Relaxed structures: Pm-3m BaMoO3(110) on Cc BiScO3(010)

4 cells of BaMoO3(110) on 1 of BiScO3(010), with [1-1-2] along [100]; the film is strained by +2.6% and −0.3% in the plane and −0.8% along its normal. The learned potential PET-MAD placed the film on the substrate, for up to three pairs of terminations. DFT then relaxed up to 6 Å on each side of the interface, with the rest of the substrate held and the rest of the film rigid, and the same atoms of each slab alone.

The interface (20 Ba, 28 Bi, 20 Mo, 144 O and 28 Sc atoms), relaxed in r2SCAN+rVV10:
240
Lattice="9.8554 0 0 3.1643 9.5394 0 0 0 48" pbc="T T F"
O 7.744 7.409 6.908
O 2.59 7.514 6.958
O 6.696 0.191 7.242
O 5.26 9.184 7.272
O 3.398 2.335 7.704
Bi 4.428 7.354 7.796
Bi 7.872 9.281 7.755
O 6.529 4.521 7.956
Sc 11.245 8.618 8.096
Sc 7.896 6.057 8.282
Sc 1.803 1.287 8.355
Sc 4.739 3.571 8.422
Bi 7.828 2.641 8.499
O 9.546 0.689 8.597
Bi 11.278 4.926 8.62
O 10.018 6.947 8.694
O 9.033 4.473 9.099
O 3.651 4.884 9.434
O 5.853 2.31 9.499
O 1.302 2.957 9.615
O 3.156 7.679 9.688
O 7.553 7.339 9.849
O 2.153 0.262 10.066
O 10.587 9.199 10.114
Bi 9.796 0.09 10.658
O 8.321 2.323 10.662
O 11.109 5.437 10.741
Bi 9.661 7.333 10.806
Sc 9.81 3.663 11.07
Sc 3.261 6.061 11.107
Sc 6.537 1.275 11.161
Sc 6.406 8.463 11.193
Bi 3.117 2.504 11.437
O 4.633 0.48 11.549
Bi 6.526 4.78 11.535
O 5.16 6.797 11.585
O 8.568 4.82 12.341
O 1.119 2.531 12.374
O 6.078 2.873 12.418
O 3.684 4.45 12.363
O 6.986 0.05 12.828
O 2.702 7.301 12.795
O 7.661 7.643 12.751
O 5.266 9.22 12.806
O 3.53 2.054 13.633
O 6.171 5.288 13.635
Bi 4.948 0.025 13.682
Bi 4.718 7.301 13.698
Sc 1.598 1.283 14.041
Sc 4.845 3.665 14.003
Sc 8.108 6.053 14.024
Sc 11.355 8.434 14.061
O 9.517 0.518 14.429
Bi 8.063 2.531 14.366
Bi 1.602 4.795 14.383
O 10.04 6.824 14.432
O 3.641 4.82 15.236
O 6.047 2.531 15.27
O 1.151 2.873 15.314
O 8.611 4.45 15.258
O 2.733 7.643 15.646
O 2.059 0.05 15.724
O 7.629 7.301 15.69
O 10.193 9.22 15.702
O 8.457 2.054 16.528
O 11.099 5.288 16.531
Bi 0.02 0.025 16.577
Bi 9.646 7.301 16.594
Sc 6.526 1.283 16.936
Sc 9.773 3.665 16.899
Sc 3.18 6.053 16.919
Sc 6.427 8.434 16.957
O 4.589 0.518 17.325
Bi 3.136 2.531 17.262
Bi 6.53 4.795 17.279
O 5.112 6.824 17.328
O 8.568 4.82 18.132
O 1.119 2.531 18.165
O 6.078 2.873 18.209
O 3.684 4.45 18.154
O 7.661 7.643 18.542
O 6.986 0.05 18.619
O 2.702 7.301 18.586
O 5.266 9.22 18.597
O 3.53 2.054 19.424
O 6.171 5.288 19.427
Bi 4.948 0.025 19.473
Bi 4.718 7.301 19.49
Sc 1.598 1.283 19.832
Sc 4.845 3.665 19.794
Sc 8.108 6.053 19.815
Sc 11.355 8.434 19.853
O 9.517 0.518 20.221
Bi 8.063 2.531 20.157
Bi 1.602 4.795 20.174
O 10.04 6.824 20.223
O 8.611 4.45 21.05
O 3.641 4.82 21.028
O 6.047 2.531 21.061
O 1.151 2.873 21.105
O 7.635 7.29 21.449
O 2.063 0.091 21.53
O 2.696 7.647 21.462
O 10.184 9.211 21.509
Bi 9.852 0.062 22.339
O 8.468 2.045 22.284
O 11.116 5.259 22.326
Bi 9.643 7.265 22.39
Sc 6.488 1.264 22.69
Sc 9.77 3.662 22.691
Sc 3.217 6.045 22.693
Sc 6.466 8.429 22.692
O 4.607 0.563 23.119
Bi 3.103 2.504 23.056
Bi 6.555 4.843 23.182
O 5.021 7.004 23.178
O 1.088 2.464 23.924
O 3.825 4.426 23.877
O 8.583 4.8 23.935
O 6.231 2.854 24.117
O 7.723 7.589 24.195
O 7.272 0.348 24.4
O 2.577 6.959 24.474
O 5.655 9.29 24.477
O 3.474 2.151 25.273
O 6.222 5.268 25.292
Bi 4.634 7.515 25.359
Bi 7.669 9.494 25.361
Sc 1.526 1.343 25.641
Sc 4.802 3.746 25.573
Sc 8.143 6.11 25.609
Sc 11.341 8.488 25.572
O 3.284 9.407 25.645
Bi 7.717 2.096 25.699
O 10.004 6.946 25.715
Bi 11.508 5.376 25.955
O 5.936 2.513 26.924
O 3.925 4.84 27.037
O 2.571 0.146 27.127
O 7.475 0.215 27.087
O 10.634 2.498 27.102
O 8.915 4.784 27.077
O 2.37 7.131 27.119
O 7.341 7.374 27.063
Ba 3.237 2.477 28.445
Ba 6.514 4.941 28.416
O 11.401 4.921 28.407
Ba 0.037 0.102 28.456
O 4.945 0.134 28.546
O 8.185 2.481 28.549
Mo 9.754 3.664 28.485
O 4.876 7.28 28.521
Ba 9.729 7.307 28.483
Mo 6.483 8.482 28.519
Mo 6.575 1.303 28.598
Mo 3.275 6.093 28.596
O 2.466 0.136 29.922
O 7.387 0.116 29.937
O 5.7 2.532 29.897
O 10.649 2.528 29.891
O 4.061 4.889 29.916
O 8.955 4.893 29.887
O 7.306 7.273 29.906
O 12.259 7.289 29.933
Ba 4.914 0.132 31.345
O 9.854 0.142 31.305
Mo 1.624 1.338 31.292
O 3.248 2.518 31.293
Ba 8.183 2.529 31.34
Mo 4.873 3.711 31.279
O 6.511 4.904 31.287
Ba 11.416 4.899 31.312
Mo 8.135 6.089 31.287
Ba 4.851 7.306 31.346
O 9.767 7.274 31.306
Mo 11.395 8.476 31.297
O 2.465 0.131 32.728
O 7.387 0.133 32.729
O 5.724 2.506 32.721
O 10.643 2.528 32.72
O 4.039 4.904 32.719
O 8.976 4.894 32.717
O 7.299 7.29 32.724
O 12.231 7.281 32.724
O 4.928 0.131 34.13
Ba 9.856 0.129 34.133
Mo 6.555 1.323 34.133
Ba 3.255 2.514 34.133
O 8.183 2.515 34.13
Mo 9.81 3.707 34.133
Ba 6.51 4.899 34.133
O 11.438 4.9 34.13
Mo 3.21 6.092 34.133
O 4.838 7.285 34.13
Ba 9.765 7.284 34.133
Mo 6.465 8.477 34.133
O 2.466 0.126 35.548
O 7.391 0.133 35.548
O 5.721 2.51 35.548
O 10.646 2.518 35.548
O 4.045 4.903 35.548
O 8.976 4.895 35.548
O 7.3 7.287 35.548
O 12.231 7.28 35.548
Ba 4.951 0.103 36.943
Ba 8.206 2.488 36.943
Ba 11.461 4.872 36.943
Ba 4.86 7.257 36.943
O 9.853 0.133 36.989
Mo 1.628 1.323 36.966
O 3.252 2.518 36.989
Mo 4.883 3.707 36.966
O 6.507 4.903 36.989
Mo 8.137 6.092 36.966
O 9.762 7.287 36.989
Mo 11.392 8.477 36.966
O 2.507 0.078 38.282
O 5.762 2.463 38.282
O 9.017 4.848 38.282
O 2.416 7.232 38.282
O 7.412 0.089 38.442
O 10.667 2.474 38.442
O 4.066 4.859 38.442
O 7.321 7.244 38.442
O 4.92 0.144 39.756
Ba 9.802 0.174 39.838
Mo 6.434 1.469 39.796
O 8.175 2.529 39.756
Ba 3.201 2.559 39.838
Mo 9.689 3.854 39.796
Ba 6.456 4.944 39.838
O 11.43 4.914 39.756
Mo 3.089 6.239 39.796
O 4.829 7.298 39.756
Ba 9.711 7.329 39.838
Mo 6.343 8.624 39.796
O 2.478 0.075 41.085
O 5.733 2.46 41.085
O 8.988 4.845 41.085
O 12.243 7.23 41.085

The strained slab of Pm-3m BaMoO3(110) alone (20 Ba, 20 Mo and 60 O atoms), relaxed in r2SCAN+rVV10:
100
Lattice="9.8554 0 0 3.1643 9.5394 0 0 0 28" pbc="T T F"
O 9.076 4.673 7.058
O 7.237 7.362 7.101
O 5.724 2.487 7.188
O 12.217 7.243 7.184
Ba 6.525 4.903 8.144
Ba 9.725 7.187 8.156
Ba 9.801 0.044 8.438
O 4.928 0.099 8.426
Mo 6.475 1.414 8.427
O 8.216 2.414 8.416
Ba 3.29 2.546 8.433
Mo 9.743 3.726 8.396
O 1.644 4.832 8.404
Mo 3.102 6.164 8.424
O 4.841 7.263 8.464
Mo 6.562 8.309 8.472
O 7.416 0.035 9.746
O 2.45 0.139 9.742
O 10.662 2.462 9.753
O 4.088 4.817 9.759
O 5.769 2.404 9.949
O 9.022 4.86 9.861
O 7.289 7.278 9.898
O 2.458 7.198 9.952
Ba 4.942 0.103 11.244
O 9.854 0.108 11.181
Mo 1.63 1.3 11.169
O 3.26 2.495 11.182
Ba 8.199 2.491 11.239
Mo 4.893 3.688 11.209
O 6.525 4.868 11.193
Ba 11.443 4.865 11.238
Mo 8.144 6.068 11.234
O 9.774 7.253 11.198
Mo 11.389 8.452 11.208
Ba 4.84 7.241 11.253
O 2.485 0.077 12.623
O 7.394 0.114 12.613
O 10.657 2.483 12.622
O 4.049 4.878 12.617
O 8.985 4.866 12.64
O 7.313 7.252 12.646
O 5.726 2.491 12.663
O 12.231 7.259 12.665
O 4.944 0.09 14.04
Ba 9.872 0.089 14.044
Mo 6.571 1.282 14.043
Ba 3.271 2.474 14.044
O 8.199 2.475 14.04
Mo 9.826 3.667 14.043
Ba 6.526 4.858 14.044
O 11.454 4.86 14.04
Mo 3.226 6.052 14.043
O 4.853 7.245 14.04
Ba 9.781 7.243 14.044
Mo 6.481 8.437 14.043
O 2.482 0.085 15.458
O 7.407 0.093 15.458
O 5.737 2.47 15.458
O 10.662 2.478 15.458
O 4.061 4.862 15.458
O 8.992 4.855 15.458
O 7.316 7.247 15.458
O 12.247 7.24 15.458
Ba 4.967 0.062 16.854
O 9.868 0.093 16.899
Mo 1.643 1.282 16.876
Ba 8.222 2.447 16.854
O 3.268 2.477 16.899
Mo 4.898 3.667 16.876
Ba 1.621 4.832 16.854
O 6.523 4.862 16.899
Mo 8.153 6.052 16.876
Ba 4.876 7.217 16.854
O 9.778 7.247 16.899
Mo 11.408 8.437 16.876
O 2.523 0.038 18.192
O 5.778 2.423 18.192
O 9.033 4.807 18.192
O 2.432 7.192 18.192
O 7.428 0.049 18.352
O 0.827 2.434 18.352
O 4.082 4.819 18.352
O 7.337 7.204 18.352
O 4.936 0.104 19.666
Ba 9.817 0.134 19.748
Mo 6.45 1.429 19.706
Ba 3.217 2.519 19.748
O 8.191 2.488 19.666
Mo 9.705 3.814 19.706
Ba 6.472 4.904 19.748
O 11.446 4.873 19.666
Mo 3.104 6.199 19.706
O 4.845 7.258 19.666
Ba 9.727 7.289 19.748
Mo 6.359 8.583 19.706
O 2.494 0.035 20.995
O 5.749 2.42 20.995
O 9.004 4.804 20.995
O 2.403 7.189 20.995
